Relaxed crystal structures

Rh2NiSn (Fm-3m), relaxed in PBE:
{"group": "Fm-3m", "cell": {"a": 6.194}, "sites": [["Sn", "4a", 0, 0, 0], ["Ni", "4b", 0.5, 0.5, 0.5], ["Rh", "8c", 0.25, 0.25, 0.25]]}
